Relaxed structures from a DFT study of an adlayer of NH3 on Ir(211)

They can include metastable forms and reference structures, such as a clean host or a free molecule. Learned potentials proposed many of the starting structures, and made any amorphous part.

A slab (H18Ir72N6), relaxed in rev-vdW-DF2 with the first 36 atoms held:
96
Lattice="10.5678 0 0 -2.1136 10.3543 0 0 0 25" pbc="T T F"
Ir 9.511 0.863 6
Ir 7.397 2.589 6
Ir 5.284 4.314 6
Ir 3.17 6.04 6
Ir 1.057 7.766 6
Ir -1.057 9.492 6
Ir 3.523 0 6.788
Ir 1.409 1.726 6.788
Ir -0.705 3.451 6.788
Ir 7.75 5.177 6.788
Ir 5.636 6.903 6.788
Ir 3.523 8.629 6.788
Ir 5.988 0.863 7.575
Ir 3.875 2.589 7.575
Ir 1.761 4.314 7.575
Ir -0.352 6.04 7.575
Ir 8.102 7.766 7.575
Ir 5.988 9.492 7.575
Ir 0 0 8.363
Ir 8.454 1.726 8.363
Ir 6.341 3.451 8.363
Ir 4.227 5.177 8.363
Ir 2.114 6.903 8.363
Ir 0 8.629 8.363
Ir 2.466 0.863 9.151
Ir 0.352 2.589 9.151
Ir 8.806 4.314 9.151
Ir 6.693 6.04 9.151
Ir 4.579 7.766 9.151
Ir 2.466 9.492 9.151
Ir 7.045 0 9.938
Ir 4.932 1.726 9.938
Ir 2.818 3.451 9.938
Ir 0.705 5.177 9.938
Ir -1.409 6.903 9.938
Ir 7.045 8.629 9.938
Ir 9.493 0.844 10.711
Ir 7.383 2.567 10.711
Ir 5.266 4.296 10.711
Ir 3.156 6.019 10.711
Ir 1.039 7.747 10.711
Ir -1.071 9.47 10.711
Ir 1.393 1.706 11.473
Ir 9.849 3.433 11.452
Ir 7.734 5.157 11.473
Ir 5.622 6.885 11.452
Ir 3.507 8.609 11.473
Ir 1.395 10.336 11.452
Ir 5.997 0.868 12.286
Ir 3.878 2.597 12.286
Ir 1.769 4.319 12.286
Ir -0.349 6.049 12.286
Ir 8.11 7.771 12.286
Ir 5.992 9.5 12.286
Ir 0.009 0.01 13.063
Ir 6.349 3.462 13.063
Ir 2.122 6.913 13.063
Ir 8.464 1.737 13.17
Ir 4.236 5.188 13.17
Ir 0.009 8.64 13.17
Ir 2.47 0.837 13.788
Ir 0.326 2.587 13.788
Ir 8.81 4.288 13.788
Ir 6.667 6.038 13.788
Ir 4.583 7.74 13.788
Ir 2.44 9.49 13.788
Ir 2.769 3.391 14.528
Ir 9.11 6.842 14.528
Ir 4.883 10.294 14.528
Ir 4.902 1.69 14.562
Ir 0.675 5.141 14.562
Ir 7.016 8.592 14.562
H 9.833 0.408 15.936
H 6.889 2.817 15.931
H 5.603 3.861 15.936
H 2.663 6.268 15.93
H 1.377 7.311 15.937
H -1.564 9.717 15.931
N 5.875 2.882 16.116
N 1.649 6.332 16.116
N 7.99 9.783 16.116
N 2.412 2.953 16.643
N 8.753 6.406 16.643
N 4.527 9.857 16.643
H 2.689 1.97 16.762
H 1.395 3.041 16.767
H 9.014 5.418 16.758
H 7.738 6.51 16.773
H 4.8 8.873 16.762
H 3.51 9.949 16.769
H 5.675 2.63 17.089
H 1.45 6.079 17.089
H 7.789 9.531 17.089
H 7.129 0.083 17.332
H 2.897 3.535 17.333
H -1.316 6.977 17.333

A slab (H18Ir72N6), relaxed in rev-vdW-DF2 with the first 36 atoms held:
96
Lattice="10.5678 0 0 -2.1136 10.3543 0 0 0 25" pbc="T T F"
Ir 9.511 0.863 6
Ir 7.397 2.589 6
Ir 5.284 4.314 6
Ir 3.17 6.04 6
Ir 1.057 7.766 6
Ir -1.057 9.492 6
Ir 3.523 0 6.788
Ir 1.409 1.726 6.788
Ir -0.705 3.451 6.788
Ir 7.75 5.177 6.788
Ir 5.636 6.903 6.788
Ir 3.523 8.629 6.788
Ir 5.988 0.863 7.575
Ir 3.875 2.589 7.575
Ir 1.761 4.314 7.575
Ir -0.352 6.04 7.575
Ir 8.102 7.766 7.575
Ir 5.988 9.492 7.575
Ir 0 0 8.363
Ir 8.454 1.726 8.363
Ir 6.341 3.451 8.363
Ir 4.227 5.177 8.363
Ir 2.114 6.903 8.363
Ir 0 8.629 8.363
Ir 2.466 0.863 9.151
Ir 0.352 2.589 9.151
Ir 8.806 4.314 9.151
Ir 6.693 6.04 9.151
Ir 4.579 7.766 9.151
Ir 2.466 9.492 9.151
Ir 7.045 0 9.938
Ir 4.932 1.726 9.938
Ir 2.818 3.451 9.938
Ir 0.705 5.177 9.938
Ir -1.409 6.903 9.938
Ir 7.045 8.629 9.938
Ir 9.502 0.844 10.718
Ir 7.384 2.569 10.703
Ir 5.263 4.295 10.706
Ir 3.158 6.02 10.71
Ir 1.036 7.746 10.711
Ir -1.072 9.476 10.71
Ir 1.395 10.338 11.449
Ir 1.391 1.708 11.486
Ir 9.853 3.426 11.48
Ir 7.731 5.157 11.468
Ir 5.624 6.883 11.454
Ir 3.502 8.607 11.471
Ir 5.999 0.867 12.287
Ir 3.873 2.597 12.288
Ir 1.749 4.304 12.306
Ir -0.352 6.048 12.288
Ir 8.118 7.77 12.272
Ir 5.985 9.504 12.272
Ir 8.44 1.738 13.105
Ir 6.348 3.462 13.06
Ir 4.235 5.191 13.15
Ir 2.117 6.912 13.061
Ir -2.105 10.334 13.101
Ir 0.015 8.644 13.154
Ir 2.492 0.833 13.786
Ir 0.324 2.575 13.847
Ir 8.802 4.316 13.794
Ir 6.667 6.024 13.788
Ir 4.571 7.736 13.785
Ir 2.453 9.492 13.787
Ir 2.801 3.413 14.531
Ir 9.1 6.876 14.533
Ir 6.983 8.559 14.498
Ir 4.916 10.293 14.539
Ir 4.908 1.688 14.569
Ir 0.678 5.173 14.579
H 9.537 1.186 15.649
N -0.227 1.818 15.82
H 6.937 2.804 15.873
H 5.675 3.862 15.931
H 2.656 6.365 15.919
H 1.358 7.383 15.893
N 5.932 2.876 16.099
N 1.643 6.413 16.108
H 0.541 1.262 16.212
H -0.504 2.59 16.438
N 2.691 3.248 16.709
N 8.804 6.683 16.675
H 4.787 8.845 16.732
N 4.597 9.852 16.652
H 7.791 6.569 16.797
H 2.906 2.269 16.942
H 3.607 10.036 16.855
H 1.737 3.484 17.011
H 9.29 5.842 17.01
H 5.774 2.622 17.08
H 1.454 6.204 17.094
H 3.347 3.858 17.207
H -1.463 7.511 17.198
H 7.314 0 17.31

A slab (H18Ir72N6), relaxed in rev-vdW-DF2 with the first 36 atoms held:
96
Lattice="10.5678 0 0 -2.1136 10.3543 0 0 0 25" pbc="T T F"
Ir 9.511 0.863 6
Ir 7.397 2.589 6
Ir 5.284 4.314 6
Ir 3.17 6.04 6
Ir 1.057 7.766 6
Ir -1.057 9.492 6
Ir 3.523 0 6.788
Ir 1.409 1.726 6.788
Ir -0.705 3.451 6.788
Ir 7.75 5.177 6.788
Ir 5.636 6.903 6.788
Ir 3.523 8.629 6.788
Ir 5.988 0.863 7.575
Ir 3.875 2.589 7.575
Ir 1.761 4.314 7.575
Ir -0.352 6.04 7.575
Ir 8.102 7.766 7.575
Ir 5.988 9.492 7.575
Ir 0 0 8.363
Ir 8.454 1.726 8.363
Ir 6.341 3.451 8.363
Ir 4.227 5.177 8.363
Ir 2.114 6.903 8.363
Ir 0 8.629 8.363
Ir 2.466 0.863 9.151
Ir 0.352 2.589 9.151
Ir 8.806 4.314 9.151
Ir 6.693 6.04 9.151
Ir 4.579 7.766 9.151
Ir 2.466 9.492 9.151
Ir 7.045 0 9.938
Ir 4.932 1.726 9.938
Ir 2.818 3.451 9.938
Ir 0.705 5.177 9.938
Ir -1.409 6.903 9.938
Ir 7.045 8.629 9.938
Ir 9.498 0.85 10.716
Ir 7.384 2.563 10.703
Ir 5.266 4.301 10.7
Ir 3.158 6.027 10.716
Ir 1.043 7.74 10.703
Ir -1.075 9.478 10.7
Ir 1.388 1.706 11.48
Ir 9.849 3.428 11.488
Ir 7.731 5.152 11.453
Ir 5.615 6.883 11.48
Ir 3.508 8.605 11.488
Ir 1.39 10.33 11.453
Ir 5.995 0.862 12.296
Ir 3.891 2.598 12.254
Ir 1.742 4.311 12.289
Ir -0.346 6.039 12.296
Ir 8.118 7.775 12.254
Ir 5.969 9.488 12.289
Ir 8.441 1.737 13.098
Ir 6.354 3.464 13.072
Ir 4.231 5.159 13.102
Ir 2.1 6.914 13.098
Ir 0.013 8.641 13.072
Ir -2.109 10.336 13.102
Ir 2.489 0.853 13.787
Ir 0.339 2.558 13.844
Ir 8.781 4.337 13.798
Ir 6.716 6.03 13.787
Ir 4.566 7.735 13.844
Ir 2.441 9.514 13.798
Ir 2.785 3.389 14.504
Ir 0.699 5.155 14.542
Ir 7.012 8.566 14.504
Ir 4.926 10.332 14.542
Ir 4.884 1.714 14.574
Ir 9.111 6.891 14.574
H 9.909 0.941 15.683
H 3.564 6.121 15.685
N -0.201 1.858 15.838
N 4.027 7.037 15.838
H 6.758 3.024 15.985
H 5.342 3.881 15.985
H 0.424 8.17 16.006
H -0.963 9.069 15.958
N 5.742 2.945 16.145
N -0.597 8.124 16.142
H 9.698 2.511 16.261
H 3.362 7.693 16.263
H 0.641 1.744 16.414
H 4.87 6.918 16.413
N 0.663 5.048 16.723
N 4.892 10.228 16.722
H 1.243 4.246 16.999
H -0.307 4.922 17.038
H 5.47 9.424 16.999
H 3.922 10.105 17.04
H 5.531 2.647 17.101
H -0.841 7.847 17.098
H 7.395 0.708 17.173
H 1.049 5.883 17.177

A slab (H24Ir72N8), relaxed in rev-vdW-DF2 with the first 36 atoms held:
104
Lattice="10.5678 0 0 -2.1136 10.3543 0 0 0 25" pbc="T T F"
Ir 9.511 0.863 6
Ir 7.397 2.589 6
Ir 5.284 4.314 6
Ir 3.17 6.04 6
Ir 1.057 7.766 6
Ir -1.057 9.492 6
Ir 3.523 0 6.788
Ir 1.409 1.726 6.788
Ir -0.705 3.451 6.788
Ir 7.75 5.177 6.788
Ir 5.636 6.903 6.788
Ir 3.523 8.629 6.788
Ir 5.988 0.863 7.575
Ir 3.875 2.589 7.575
Ir 1.761 4.314 7.575
Ir -0.352 6.04 7.575
Ir 8.102 7.766 7.575
Ir 5.988 9.492 7.575
Ir 0 0 8.363
Ir 8.454 1.726 8.363
Ir 6.341 3.451 8.363
Ir 4.227 5.177 8.363
Ir 2.114 6.903 8.363
Ir 0 8.629 8.363
Ir 2.466 0.863 9.151
Ir 0.352 2.589 9.151
Ir 8.806 4.314 9.151
Ir 6.693 6.04 9.151
Ir 4.579 7.766 9.151
Ir 2.466 9.492 9.151
Ir 7.045 0 9.938
Ir 4.932 1.726 9.938
Ir 2.818 3.451 9.938
Ir 0.705 5.177 9.938
Ir -1.409 6.903 9.938
Ir 7.045 8.629 9.938
Ir 9.492 0.849 10.705
Ir 7.387 2.567 10.705
Ir 5.268 4.297 10.698
Ir 3.153 6.022 10.71
Ir 1.043 7.745 10.71
Ir -1.07 9.473 10.698
Ir 1.392 1.71 11.461
Ir 9.849 3.434 11.459
Ir 7.738 5.157 11.461
Ir 5.615 6.887 11.47
Ir 3.503 8.605 11.507
Ir 1.398 10.331 11.47
Ir 5.981 0.847 12.298
Ir 3.88 2.602 12.284
Ir 1.755 4.319 12.315
Ir -0.347 6.035 12.315
Ir 8.114 7.773 12.284
Ir 5.974 9.482 12.298
Ir 0.011 0.015 13.052
Ir 8.466 1.74 13.144
Ir 6.353 3.465 13.052
Ir 4.244 5.168 13.1
Ir 2.109 6.897 13.065
Ir -0.012 8.643 13.099
Ir 2.458 0.864 13.777
Ir 0.328 2.565 13.793
Ir 8.789 4.286 13.793
Ir 6.695 6.033 13.777
Ir 4.591 7.74 13.844
Ir 2.439 9.498 13.844
Ir 2.778 3.407 14.545
Ir 9.123 6.855 14.545
Ir 4.925 10.347 14.538
Ir 4.927 1.722 14.567
Ir 0.693 5.164 14.556
Ir 7.043 8.623 14.568
H 3.342 6.264 15.673
H 1.249 7.97 15.672
N 4.142 6.907 15.83
N 1.71 8.887 15.828
H 9.985 0.444 15.895
H 6.891 2.972 15.894
H 5.551 3.927 15.885
H -1.492 9.678 15.885
N 5.878 2.972 16.104
H 4.975 6.35 16.06
H 0.99 9.585 16.054
N 8.075 9.806 16.104
H 3.127 1.864 16.609
N 2.532 2.709 16.642
N 8.492 6.473 16.643
H 7.544 6.885 16.612
H 3.956 7.568 16.593
H 2.392 8.845 16.595
N 7.121 0.095 16.727
H 1.554 2.4 16.736
N 0.676 5.14 16.736
H 8.386 5.453 16.736
H 7.74 0.854 17.041
H 6.181 0.275 17.104
H 5.715 2.769 17.097
H 0.061 4.387 17.075
H 1.62 4.985 17.103
H 0.338 6.033 17.107
H 5.371 9.565 17.106
H 7.909 9.605 17.097
H 2.802 3.274 17.458
H 8.993 6.852 17.457

A slab (H24Ir72N8), relaxed in rev-vdW-DF2 with the first 36 atoms held:
104
Lattice="10.5678 0 0 -2.1136 10.3543 0 0 0 25" pbc="T T F"
Ir 9.511 0.863 6
Ir 7.397 2.589 6
Ir 5.284 4.314 6
Ir 3.17 6.04 6
Ir 1.057 7.766 6
Ir -1.057 9.492 6
Ir 3.523 0 6.788
Ir 1.409 1.726 6.788
Ir -0.705 3.451 6.788
Ir 7.75 5.177 6.788
Ir 5.636 6.903 6.788
Ir 3.523 8.629 6.788
Ir 5.988 0.863 7.575
Ir 3.875 2.589 7.575
Ir 1.761 4.314 7.575
Ir -0.352 6.04 7.575
Ir 8.102 7.766 7.575
Ir 5.988 9.492 7.575
Ir 0 0 8.363
Ir 8.454 1.726 8.363
Ir 6.341 3.451 8.363
Ir 4.227 5.177 8.363
Ir 2.114 6.903 8.363
Ir 0 8.629 8.363
Ir 2.466 0.863 9.151
Ir 0.352 2.589 9.151
Ir 8.806 4.314 9.151
Ir 6.693 6.04 9.151
Ir 4.579 7.766 9.151
Ir 2.466 9.492 9.151
Ir 7.045 0 9.938
Ir 4.932 1.726 9.938
Ir 2.818 3.451 9.938
Ir 0.705 5.177 9.938
Ir -1.409 6.903 9.938
Ir 7.045 8.629 9.938
Ir 9.496 0.84 10.696
Ir 7.379 2.568 10.695
Ir 5.271 4.298 10.709
Ir 3.157 6.024 10.707
Ir 1.043 7.75 10.708
Ir -1.07 9.475 10.712
Ir 9.848 3.433 11.449
Ir 1.395 1.701 11.465
Ir 7.729 5.158 11.466
Ir 5.62 6.88 11.493
Ir 3.511 8.614 11.454
Ir 1.39 10.334 11.492
Ir 5.982 0.875 12.29
Ir 3.86 2.584 12.309
Ir 1.764 4.322 12.28
Ir -0.345 6.047 12.28
Ir 8.1 7.749 12.311
Ir 6.002 9.487 12.29
Ir 8.465 1.738 13.05
Ir 10.56 0.01 13.098
Ir 6.353 3.445 13.094
Ir 4.224 5.185 13.063
Ir 0.01 8.627 13.069
Ir 2.124 6.917 13.161
Ir 2.446 0.868 13.836
Ir 0.329 2.567 13.771
Ir 8.793 4.289 13.767
Ir 6.698 6.02 13.839
Ir 4.555 7.778 13.803
Ir 2.483 9.47 13.804
Ir 4.923 1.715 14.547
Ir 0.635 5.091 14.519
Ir 7.034 8.616 14.548
Ir 2.809 3.462 14.572
Ir -1.403 6.891 14.573
Ir 4.909 10.327 14.569
H 5.904 4.289 15.662
H 3.714 5.616 15.7
H -1.193 10.122 15.671
H 0.55 8.123 15.753
N 1.754 0.36 15.852
H 9.027 1.112 15.892
H 7.759 2.162 15.892
N 6.341 5.214 15.85
N 8.017 1.183 16.1
N 3.308 4.814 16.225
H 1.463 1.243 16.289
H 7.272 5.076 16.264
N -0.216 7.635 16.262
H -0.109 3.453 16.371
H 0.339 10.227 16.425
H 5.752 5.798 16.455
N 0.068 4.441 16.621
N 4.77 1.427 16.717
H 2.459 5.177 16.668
N 6.767 8.393 16.714
H -0.843 4.873 16.83
H 0.227 6.884 16.799
H 4.871 0.413 16.868
H 3.964 4.486 16.943
H -0.681 8.284 16.907
H 5.752 8.282 16.852
H 3.847 1.746 17.036
H 7.265 7.55 17.029
H 7.838 0.967 17.087
H 5.483 1.91 17.276
H 7.086 9.183 17.285
H 0.665 4.455 17.46

A slab (H24Ir72N8), relaxed in rev-vdW-DF2 with the first 36 atoms held:
104
Lattice="10.5678 0 0 -2.1136 10.3543 0 0 0 25" pbc="T T F"
Ir 9.511 0.863 6
Ir 7.397 2.589 6
Ir 5.284 4.314 6
Ir 3.17 6.04 6
Ir 1.057 7.766 6
Ir -1.057 9.492 6
Ir 3.523 0 6.788
Ir 1.409 1.726 6.788
Ir -0.705 3.451 6.788
Ir 7.75 5.177 6.788
Ir 5.636 6.903 6.788
Ir 3.523 8.629 6.788
Ir 5.988 0.863 7.575
Ir 3.875 2.589 7.575
Ir 1.761 4.314 7.575
Ir -0.352 6.04 7.575
Ir 8.102 7.766 7.575
Ir 5.988 9.492 7.575
Ir 0 0 8.363
Ir 8.454 1.726 8.363
Ir 6.341 3.451 8.363
Ir 4.227 5.177 8.363
Ir 2.114 6.903 8.363
Ir 0 8.629 8.363
Ir 2.466 0.863 9.151
Ir 0.352 2.589 9.151
Ir 8.806 4.314 9.151
Ir 6.693 6.04 9.151
Ir 4.579 7.766 9.151
Ir 2.466 9.492 9.151
Ir 7.045 0 9.938
Ir 4.932 1.726 9.938
Ir 2.818 3.451 9.938
Ir 0.705 5.177 9.938
Ir -1.409 6.903 9.938
Ir 7.045 8.629 9.938
Ir 9.495 0.848 10.698
Ir 7.379 2.572 10.708
Ir 5.271 4.293 10.696
Ir 3.151 6.02 10.695
Ir 1.045 7.757 10.709
Ir -1.066 9.477 10.707
Ir 1.398 1.706 11.477
Ir 9.838 3.431 11.484
Ir 7.736 5.151 11.466
Ir 5.615 6.883 11.454
Ir 3.504 8.612 11.473
Ir 1.388 10.333 11.512
Ir 5.981 0.84 12.319
Ir 3.873 2.571 12.311
Ir 1.758 4.323 12.289
Ir -0.351 6.029 12.284
Ir 8.101 7.776 12.265
Ir 5.997 9.496 12.285
Ir 4.235 5.191 13.05
Ir 10.555 0.014 13.093
Ir 8.457 1.722 13.061
Ir 6.331 3.465 13.089
Ir 2.132 6.897 13.087
Ir -0.015 8.615 13.067
Ir 0.352 2.595 13.797
Ir 8.789 4.31 13.835
Ir 6.677 6.023 13.775
Ir 4.585 7.746 13.783
Ir 2.438 0.866 13.858
Ir 2.478 9.463 13.852
Ir 0.688 5.184 14.541
Ir 9.123 6.877 14.509
Ir 7.032 8.554 14.536
Ir 4.944 1.729 14.557
Ir 2.796 3.45 14.58
Ir 4.942 10.339 14.585
H 8.97 1.33 15.677
H 7.301 3.2 15.684
H 1.129 8.062 15.695
H -0.935 9.714 15.684
N 1.687 0.255 15.833
N 1.996 8.619 15.827
N 8.111 3.823 15.861
H 4.812 4.57 15.911
H 3.575 5.644 15.856
H 2.787 7.985 16.003
H 1.011 0.991 16.075
N 3.8 4.663 16.096
N 8.292 0.763 16.231
H 7.79 4.706 16.277
H 8.832 3.378 16.44
H 6.41 6.979 16.476
H 2.363 0.154 16.598
N 6.644 7.972 16.627
H 1.902 9.266 16.619
H 8.843 0.022 16.676
N 0.568 5.185 16.727
N 4.883 1.668 16.756
H 7.856 1.346 16.955
H -0.327 5.635 16.964
H 5.818 8.435 17.033
H 5.28 0.769 17.063
H 3.908 1.754 17.076
H 0.596 4.218 17.076
H 3.596 4.478 17.085
H 5.421 2.416 17.213
H 1.314 5.719 17.186
H 7.455 8.016 17.255

A slab (H30Ir72N10), relaxed in rev-vdW-DF2 with the first 36 atoms held:
112
Lattice="10.5678 0 0 -2.1136 10.3543 0 0 0 25" pbc="T T F"
Ir 9.511 0.863 6
Ir 7.397 2.589 6
Ir 5.284 4.314 6
Ir 3.17 6.04 6
Ir 1.057 7.766 6
Ir -1.057 9.492 6
Ir 3.523 0 6.788
Ir 1.409 1.726 6.788
Ir -0.705 3.451 6.788
Ir 7.75 5.177 6.788
Ir 5.636 6.903 6.788
Ir 3.523 8.629 6.788
Ir 5.988 0.863 7.575
Ir 3.875 2.589 7.575
Ir 1.761 4.314 7.575
Ir -0.352 6.04 7.575
Ir 8.102 7.766 7.575
Ir 5.988 9.492 7.575
Ir 0 0 8.363
Ir 8.454 1.726 8.363
Ir 6.341 3.451 8.363
Ir 4.227 5.177 8.363
Ir 2.114 6.903 8.363
Ir 0 8.629 8.363
Ir 2.466 0.863 9.151
Ir 0.352 2.589 9.151
Ir 8.806 4.314 9.151
Ir 6.693 6.04 9.151
Ir 4.579 7.766 9.151
Ir 2.466 9.492 9.151
Ir 7.045 0 9.938
Ir 4.932 1.726 9.938
Ir 2.818 3.451 9.938
Ir 0.705 5.177 9.938
Ir -1.409 6.903 9.938
Ir 7.045 8.629 9.938
Ir 9.495 0.846 10.689
Ir 7.387 2.57 10.7
Ir 5.268 4.3 10.7
Ir 3.157 6.021 10.689
Ir 1.042 7.753 10.708
Ir -1.067 9.475 10.708
Ir 1.397 1.705 11.463
Ir 9.849 3.436 11.465
Ir 7.729 5.151 11.49
Ir 5.624 6.886 11.465
Ir 3.505 8.613 11.463
Ir 1.39 10.331 11.51
Ir 5.976 0.847 12.322
Ir 3.862 2.573 12.322
Ir 1.764 4.317 12.301
Ir -0.372 6.034 12.316
Ir 8.1 7.745 12.316
Ir 5.99 9.495 12.3
Ir 6.33 3.439 13.039
Ir 10.555 0.011 13.076
Ir 8.478 1.723 13.068
Ir 4.219 5.2 13.067
Ir 2.127 6.893 13.076
Ir 0 8.628 13.07
Ir 2.438 0.856 13.846
Ir 0.345 2.58 13.774
Ir 8.793 4.296 13.825
Ir 6.678 6.023 13.825
Ir 4.572 7.757 13.774
Ir 2.465 9.463 13.846
Ir 0.689 5.156 14.544
Ir 7.027 8.609 14.543
Ir 7.059 0.003 14.56
Ir 4.944 1.741 14.56
Ir 2.818 3.465 14.56
Ir -1.39 6.926 14.57
H 7.354 2.911 15.504
H 5.606 4.333 15.503
H 1.621 7.644 15.547
H -1.29 10.021 15.547
N 1.589 0.324 15.825
N 8.235 3.408 15.769
N 5.913 5.297 15.769
N 2.112 8.524 15.825
H 8.977 2.711 15.933
H 5.079 5.883 15.925
H 1.141 1.185 16.172
H 3.045 8.257 16.173
H 8.668 0.434 16.593
N 7.638 0.463 16.649
H 8.09 3.995 16.605
H 2.919 5.12 16.601
H 6.509 5.275 16.611
H 1.59 9.016 16.566
H 0.061 10.265 16.566
N 4.675 1.405 16.72
H 0.417 3.658 16.716
N 3.152 4.116 16.651
N 0.293 4.683 16.666
N -1.001 7.401 16.72
H 5.616 8.041 16.718
N 6.645 8.125 16.665
H -0.697 4.886 16.838
H 7.042 7.194 16.834
H 4.963 0.438 16.919
H 7.376 1.412 16.94
H 3.671 1.488 16.926
H 4.135 4.047 16.941
H 0.013 7.331 16.878
H -1.269 8.382 16.878
H 5.175 2.016 17.383
H 2.588 3.692 17.4
H 0.833 5.121 17.426
H 6.968 8.739 17.426
H 5.225 10.18 17.4
H 9.116 6.85 17.467

A slab (H30Ir72N10), relaxed in rev-vdW-DF2 with the first 36 atoms held:
112
Lattice="10.5678 0 0 -2.1136 10.3543 0 0 0 25" pbc="T T F"
Ir 9.511 0.863 6
Ir 7.397 2.589 6
Ir 5.284 4.314 6
Ir 3.17 6.04 6
Ir 1.057 7.766 6
Ir -1.057 9.492 6
Ir 3.523 0 6.788
Ir 1.409 1.726 6.788
Ir -0.705 3.451 6.788
Ir 7.75 5.177 6.788
Ir 5.636 6.903 6.788
Ir 3.523 8.629 6.788
Ir 5.988 0.863 7.575
Ir 3.875 2.589 7.575
Ir 1.761 4.314 7.575
Ir -0.352 6.04 7.575
Ir 8.102 7.766 7.575
Ir 5.988 9.492 7.575
Ir 0 0 8.363
Ir 8.454 1.726 8.363
Ir 6.341 3.451 8.363
Ir 4.227 5.177 8.363
Ir 2.114 6.903 8.363
Ir 0 8.629 8.363
Ir 2.466 0.863 9.151
Ir 0.352 2.589 9.151
Ir 8.806 4.314 9.151
Ir 6.693 6.04 9.151
Ir 4.579 7.766 9.151
Ir 2.466 9.492 9.151
Ir 7.045 0 9.938
Ir 4.932 1.726 9.938
Ir 2.818 3.451 9.938
Ir 0.705 5.177 9.938
Ir -1.409 6.903 9.938
Ir 7.045 8.629 9.938
Ir 9.495 0.846 10.705
Ir 7.385 2.566 10.706
Ir 5.276 4.294 10.708
Ir 3.154 6.023 10.705
Ir 1.044 7.743 10.706
Ir -1.065 9.471 10.708
Ir 1.396 1.698 11.478
Ir 9.857 3.436 11.451
Ir 7.734 5.157 11.467
Ir 5.623 6.875 11.478
Ir 3.516 8.613 11.451
Ir 1.393 10.334 11.468
Ir 5.979 0.876 12.307
Ir 3.856 2.585 12.308
Ir 1.759 4.328 12.288
Ir -0.362 6.053 12.307
Ir 8.083 7.763 12.308
Ir 5.986 9.505 12.288
Ir -0.001 0.002 13.061
Ir 6.359 3.442 13.086
Ir 4.226 5.179 13.061
Ir 0.018 8.619 13.086
Ir 8.464 1.735 13.153
Ir 2.124 6.912 13.154
Ir 2.457 0.86 13.836
Ir 0.34 2.564 13.787
Ir 8.8 4.281 13.754
Ir 6.684 6.037 13.835
Ir 4.568 7.741 13.787
Ir 2.459 9.458 13.754
Ir 0.632 5.116 14.537
Ir 4.86 10.293 14.537
Ir 4.921 1.712 14.553
Ir 2.819 3.47 14.575
Ir 9.147 6.889 14.553
Ir 7.046 8.648 14.575
H 5.726 4.375 15.612
H -0.617 9.554 15.612
H 10.11 0.463 15.651
H 3.764 5.642 15.652
N 2.105 0.014 15.819
N 6.334 5.19 15.819
H 7.964 2.601 16.146
H 1.622 7.787 16.142
H 7.215 4.822 16.195
N 3.34 4.872 16.216
H 0.872 9.999 16.195
N 7.567 10.051 16.215
H 1.672 0.688 16.463
H 5.901 5.864 16.462
H 8.83 0.101 16.617
N 0.306 4.514 16.634
H 2.491 5.271 16.626
N 4.535 9.69 16.635
N 4.626 1.671 16.742
H 0.93 3.699 16.749
H -0.663 4.157 16.712
N 8.853 6.849 16.742
H 5.159 8.875 16.748
H 3.566 9.333 16.711
H 3.728 2.172 16.844
H 7.957 7.353 16.845
H 3.981 4.594 16.969
H 8.203 9.774 16.974
N 8.251 2.943 17.084
N 1.904 8.125 17.084
H 4.526 0.736 17.16
H 8.751 5.915 17.162
H 5.346 2.172 17.276
H -0.992 7.349 17.275
H 6.812 0.004 17.399
H 8.967 2.287 17.42
H 0.469 5.184 17.398
H 2.614 7.466 17.424
H 7.453 2.853 17.725
H 1.1 8.039 17.717
